CaMg4Ge3 (P4/mmm)

CaMg4Ge3 was derived from SrMg4Ge3 (P4/mmm; itself a constructed crystal) by replacing Sr by Ca.

The geometry is from r2SCAN (VASP, 520 eV cutoff) under symmetry constraints. Values from PBEsol (VASP) follow a separate relaxation.

Computing times, on virtual CPUs of a shared Intel Xeon server
Method | k-points | One run
r2SCAN (VASP) | 8×8×4 | 3.4 min on 2 CPUs
PBEsol (VASP) | 8×8×4 | 2.6 min on 1 CPU
SCAN (VASP) | 8×8×4 | 7.6 min on 2 CPUs
MS1 (VASP) | 8×8×4 | 4.7 min on 2 CPUs
HSE06 (VASP) | 8×8×4 | 11 min on 16 CPUs
One run is the wall time to compute the 8-atom cell from scratch, at fixed geometry with those k-points, plus any analysis of its bands, orbitals and charges, which differs between methods. HSE06 (VASP) takes its exact exchange from every second k-point along each axis.

r2SCAN: This metal's phonons change too much with the k-mesh or smearing to give. The thermal expansion is from quasi-harmonic theory to first order, for the perfect crystal. Against 74 measured crystals, r2SCAN's mean coefficient was typically 10% off, and one time in ten 30% or more. PBEsol's was no worse, at 9% and 21%. The phonons were computed in supercells, with k-meshes of their own and a smearing of 0.3 eV. The learned potential's expansion is only a rough guide: typically 10% off PBEsol's, and at times a third or more. A metal's electrons add a small part, which the learned potential leaves out. The heat capacity is that of harmonic phonons and any free electrons at the static lattice, with the work of expansion. Against 65 measured crystals, the heat capacity in r2SCAN or PBEsol was typically 1.5% off, and one time in ten 5% or more.

The crystal is tetragonal (P4/mmm). Its primitive cell in JSON:
{"lattice_angstrom": [[4.4646, 0.0, 0.0], [0.0, 4.4646, 0.0], [0.0, 0.0, 8.7597]], "species": ["Mg", "Mg", "Mg", "Mg", "Ge", "Ge", "Ge", "Ca"], "fractional": [[0.0, 0.5, 0.3169], [0.0, 0.5, 0.6831], [0.5, 0.0, 0.3169], [0.5, 0.0, 0.6831], [0.0, 0.0, 0.5], [0.5, 0.5, 0.1425], [0.5, 0.5, 0.8575], [0.0, 0.0, 0.0]]}

Formation energy (eV/atom): r2SCAN gives −0.420, PBEsol gives −0.368
Volume per atom (Å³): r2SCAN gives 21.83, PBEsol gives 21.72
Mean linear thermal expansion coefficient at 300 K (10⁻⁶/K): r2SCAN gives 15.8, PBEsol gives 17.1
Heat capacity at constant pressure at 300 K (J/(K·mol of atoms)): r2SCAN gives 23.8, PBEsol gives 24.0

It has no band gap in r2SCAN. It has none in HSE06 either. The machine-learned potential PET-OMAD-S disagrees on the mean linear thermal expansion coefficient at 300 K, giving 22.2 × 10⁻⁶/K.

At 0 K, r2SCAN finds no imaginary vibration at the zone centre.